Relaxed crystal structures

Rb5GdMo4O16 (P2/m), relaxed in r2SCAN+U:
{"group": "P2/m", "cell": {"a": 8.046, "b": 6.118, "c": 9.896, "beta": 106.47}, "sites": [["Rb", "1a", 0, 0, 0], ["Rb", "2m", 0.4156, 0, 0.8094], ["Rb", "2n", 0.1479, 0.5, 0.7084], ["Gd", "1h", 0.5, 0.5, 0.5], ["Mo", "2m", 0.1986, 0, 0.405], ["Mo", "2n", 0.2888, 0.5, 0.102], ["O", "2m", 0.0288, 0, 0.6556], ["O", "2m", 0.275, 0, 0.2589], ["O", "2n", 0.0987, 0.5, 0.154], ["O", "2n", 0.4719, 0.5, 0.2617], ["O", "4o", 0.2861, 0.2431, 0.5031], ["O", "4o", 0.2957, 0.2703, -0.0027]]}

Rb2MoO4 (Pnma), relaxed in r2SCAN+U:
{"group": "Pnma", "cell": {"a": 8.124, "b": 6.36, "c": 11.107}, "sites": [["Rb", "4c", 0.6641, 0.25, 0.4262], ["Rb", "4c", 1.0017, 0.25, 0.7085], ["Mo", "4c", 0.2167, 0.25, 0.4182], ["O", "4c", 0.0009, 0.25, 0.4345], ["O", "4c", 0.3136, 0.25, 0.5617], ["O", "8d", 0.2807, 0.0229, 0.3389]]}
